Relaxed structures from a DFT study of SiMe3Cl adsorbed on bare In0.5Ga0.5As(110)

They can include metastable forms and reference structures, such as a clean host or a free molecule. Learned potentials proposed many of the starting structures, and made any amorphous part.

A slab (As30C3ClGa15H9In15Si), relaxed in r2SCAN+rVV10 with the first 24 atoms held:
74
Lattice="10.1604 0 0 -0.0606 14.3474 0 0 0 30" pbc="T T F"
As 9.29 2.441 5
As 2.495 7.223 5.001
As 5.863 12.005 5.002
As 2.868 0.101 5.187
As 6.235 4.884 5.186
As 9.6 9.665 5.185
In 0.324 0.246 5.726
In 3.692 5.027 5.726
In 7.057 9.808 5.729
Ga 7.025 2.679 5.833
Ga 0.23 7.46 5.834
Ga 3.598 12.243 5.835
As 5.894 1.146 7.337
In 0.028 3.471 7.277
As 9.26 5.927 7.338
In 3.393 8.253 7.279
As 2.467 10.711 7.339
In 6.761 13.036 7.279
Ga 3.418 1.101 7.382
Ga 6.785 5.884 7.382
Ga -0.008 10.668 7.379
As 2.648 3.445 7.492
As 6.013 8.226 7.495
As 9.381 13.01 7.493
As 5.922 4.771 9.437
As 9.294 9.552 9.438
As 2.503 14.328 9.436
In 6.847 2.316 9.48
As 9.472 2.269 9.532
Ga 3.439 4.694 9.482
In 0.051 7.095 9.483
As 2.676 7.058 9.539
Ga 6.808 9.469 9.492
As 6.048 11.835 9.533
In 3.424 11.869 9.488
Ga 0.02 14.252 9.483
As 2.534 3.521 11.471
As 5.91 8.322 11.49
As 9.28 13.082 11.472
As 6.076 1.019 11.621
Ga 0.068 3.457 11.586
As 9.418 5.794 11.619
Ga 3.448 8.241 11.595
As 2.646 10.584 11.637
Ga 6.818 13.024 11.581
In 3.45 1.069 11.687
In 6.795 5.859 11.692
In 0.017 10.62 11.702
Ga 7.126 2.599 13.128
Ga 0.301 7.376 13.125
Ga 3.712 12.175 13.127
In 0.304 0.26 13.234
In 3.673 5.029 13.24
In 6.987 9.784 13.353
As 9.469 2.602 13.781
As 2.64 7.355 13.768
As 6.06 12.19 13.763
As 6.141 4.649 13.97
As 9.506 9.432 13.966
As 2.714 14.223 13.963
H 3.021 9.967 15.225
Cl 5.865 8.31 15.504
H 3.977 11.37 15.792
C 3.475 10.448 16.095
H 2.668 10.718 16.782
Si 4.664 9.31 16.953
H 3.152 7.386 17.149
H 6.415 10.973 17.417
C 3.806 7.926 17.837
C 5.865 10.242 18.014
H 4.52 7.219 18.261
H 6.585 9.574 18.487
H 3.192 8.323 18.65
H 5.332 10.784 18.8

A slab (As30C3ClGa15H9In15Si), relaxed in r2SCAN+rVV10 with the first 24 atoms held:
74
Lattice="10.1604 0 0 -0.0606 14.3474 0 0 0 30" pbc="T T F"
As 9.29 2.441 5
As 2.495 7.223 5.001
As 5.863 12.005 5.002
As 2.868 0.101 5.187
As 6.235 4.884 5.186
As 9.6 9.665 5.185
In 0.324 0.246 5.726
In 3.692 5.027 5.726
In 7.057 9.808 5.729
Ga 7.025 2.679 5.833
Ga 0.23 7.46 5.834
Ga 3.598 12.243 5.835
As 5.894 1.146 7.337
In 0.028 3.471 7.277
As 9.26 5.927 7.338
In 3.393 8.253 7.279
As 2.467 10.711 7.339
In 6.761 13.036 7.279
Ga 3.418 1.101 7.382
Ga 6.785 5.884 7.382
Ga -0.008 10.668 7.379
As 2.648 3.445 7.492
As 6.013 8.226 7.495
As 9.381 13.01 7.493
As 5.929 4.763 9.436
As 9.287 9.555 9.434
As 2.498 14.335 9.441
In 6.85 2.304 9.486
As 9.474 2.271 9.532
Ga 3.446 4.688 9.483
In 0.051 7.099 9.48
As 2.676 7.052 9.533
Ga 6.804 9.477 9.483
As 6.042 11.842 9.54
In 3.417 11.878 9.485
Ga 0.013 14.252 9.491
As 2.544 3.518 11.472
As 5.898 8.304 11.472
As 9.274 13.106 11.488
As 6.072 1.02 11.637
Ga 0.083 3.461 11.58
As 9.44 5.803 11.621
Ga 3.433 8.24 11.587
As 2.621 10.576 11.619
Ga 6.813 13.025 11.597
In 3.442 1.057 11.704
In 6.814 5.852 11.686
In -0.002 10.643 11.69
Ga 7.137 2.612 13.126
Ga 0.329 7.383 13.128
Ga 3.663 12.159 13.124
In 3.668 5.044 13.235
In 7.037 9.813 13.241
In 0.25 0.22 13.351
As 9.484 2.626 13.762
As 2.673 7.386 13.782
As 6.002 12.139 13.768
As 6.139 4.659 13.963
As 9.505 9.433 13.969
As 2.708 14.215 13.967
H 6.41 0.403 15.254
Cl 9.198 13.094 15.482
H 7.379 1.811 15.783
C 6.886 0.893 16.108
H 6.095 1.171 16.811
Si 8.034 14.113 16.949
H 6.525 12.193 17.201
H 9.858 1.432 17.349
C 7.197 12.738 17.867
C 9.323 0.709 17.969
H 7.92 12.032 18.279
H 10.055 0.045 18.432
H 6.605 13.142 18.692
H 8.812 1.261 18.762

A slab (As30C3ClGa15H9In15Si), relaxed in r2SCAN+rVV10 with the first 24 atoms held:
74
Lattice="10.1604 0 0 -0.0606 14.3474 0 0 0 30" pbc="T T F"
As 9.29 2.441 5
As 2.495 7.223 5.001
As 5.863 12.005 5.002
As 2.868 0.101 5.187
As 6.235 4.884 5.186
As 9.6 9.665 5.185
In 0.324 0.246 5.726
In 3.692 5.027 5.726
In 7.057 9.808 5.729
Ga 7.025 2.679 5.833
Ga 0.23 7.46 5.834
Ga 3.598 12.243 5.835
As 5.894 1.146 7.337
In 0.028 3.471 7.277
As 9.26 5.927 7.338
In 3.393 8.253 7.279
As 2.467 10.711 7.339
In 6.761 13.036 7.279
Ga 3.418 1.101 7.382
Ga 6.785 5.884 7.382
Ga -0.008 10.668 7.379
As 2.648 3.445 7.492
As 6.013 8.226 7.495
As 9.381 13.01 7.493
As 5.93 4.763 9.436
As 9.289 9.554 9.435
As 2.5 14.334 9.441
In 6.851 2.304 9.486
As 9.475 2.27 9.531
Ga 3.447 4.687 9.483
In 0.052 7.098 9.481
As 2.677 7.051 9.533
Ga 6.806 9.476 9.483
As 6.043 11.84 9.538
In 3.418 11.877 9.485
Ga 0.015 14.251 9.491
As 2.546 3.516 11.472
As 5.901 8.302 11.473
As 9.277 13.104 11.489
As 6.074 1.019 11.637
Ga 0.084 3.458 11.579
As 9.442 5.8 11.621
Ga 3.435 8.238 11.587
As 2.624 10.575 11.62
Ga 6.816 13.025 11.592
In 3.445 1.056 11.703
In 6.816 5.849 11.687
In 0.001 10.641 11.691
Ga 7.14 2.61 13.129
Ga 0.332 7.38 13.128
Ga 3.668 12.159 13.124
In 3.67 5.041 13.235
In 7.041 9.812 13.24
In 0.253 0.219 13.353
As 9.488 2.625 13.763
As 2.675 7.383 13.782
As 6.008 12.139 13.762
As 6.141 4.657 13.965
As 9.508 9.431 13.969
As 2.712 14.214 13.966
H 6.466 0.418 15.232
Cl 9.251 13.077 15.511
H 7.476 1.768 15.832
C 6.931 0.865 16.115
H 6.129 1.158 16.799
H 6.45 12.1 16.982
Si 7.997 14.006 16.961
H 9.812 1.26 17.605
C 7.081 12.589 17.727
C 9.221 0.506 18.13
H 7.766 11.847 18.139
H 6.438 12.948 18.535
H 9.847 14.145 18.595
H 8.661 1.01 18.922

A slab (As30C3ClGa15H9In15Si), relaxed in r2SCAN+rVV10 with the first 24 atoms held:
74
Lattice="10.1604 0 0 -0.0606 14.3474 0 0 0 30" pbc="T T F"
As 9.29 2.441 5
As 2.495 7.223 5.001
As 5.863 12.005 5.002
As 2.868 0.101 5.187
As 6.235 4.884 5.186
As 9.6 9.665 5.185
In 0.324 0.246 5.726
In 3.692 5.027 5.726
In 7.057 9.808 5.729
Ga 7.025 2.679 5.833
Ga 0.23 7.46 5.834
Ga 3.598 12.243 5.835
As 5.894 1.146 7.337
In 0.028 3.471 7.277
As 9.26 5.927 7.338
In 3.393 8.253 7.279
As 2.467 10.711 7.339
In 6.761 13.036 7.279
Ga 3.418 1.101 7.382
Ga 6.785 5.884 7.382
Ga -0.008 10.668 7.379
As 2.648 3.445 7.492
As 6.013 8.226 7.495
As 9.381 13.01 7.493
As 5.924 4.766 9.435
As 9.291 9.552 9.439
As 2.499 14.331 9.432
In 6.856 2.309 9.481
As 9.479 2.266 9.531
Ga 3.439 4.696 9.481
In 0.048 7.093 9.484
As 2.672 7.06 9.535
Ga 6.806 9.476 9.485
As 6.044 11.841 9.541
In 3.418 11.873 9.49
Ga 0.014 14.249 9.489
As 2.533 3.531 11.469
As 5.894 8.303 11.474
As 9.283 13.102 11.488
As 6.085 1.026 11.629
Ga 0.069 3.434 11.597
As 9.432 5.778 11.615
Ga 3.429 8.245 11.592
As 2.631 10.588 11.642
Ga 6.82 13.03 11.594
In 3.46 1.086 11.665
In 6.808 5.848 11.69
In 0.004 10.64 11.697
Ga 7.142 2.598 13.146
Ga 0.32 7.353 13.12
Ga 3.698 12.187 13.122
In 3.674 5.038 13.239
In 7.016 9.827 13.238
In 0.284 0.202 13.348
As 9.482 2.594 13.793
As 2.661 7.378 13.782
As 6.032 12.169 13.786
As 2.75 14.262 13.928
As 6.143 4.654 13.968
As 9.481 9.396 13.95
H 1.577 10.729 15.392
Cl 9.304 12.962 15.446
H 2.645 12.052 15.928
C 1.876 11.345 16.244
H 2.312 10.68 16.995
Si 0.424 12.227 16.987
H 1.548 0.072 17.314
H 9.167 10.244 17.287
C 9.478 11.072 17.927
C 0.934 13.726 17.952
H 8.585 11.579 18.293
H 0.072 14.252 18.364
H 10.013 10.655 18.784
H 1.588 13.438 18.779
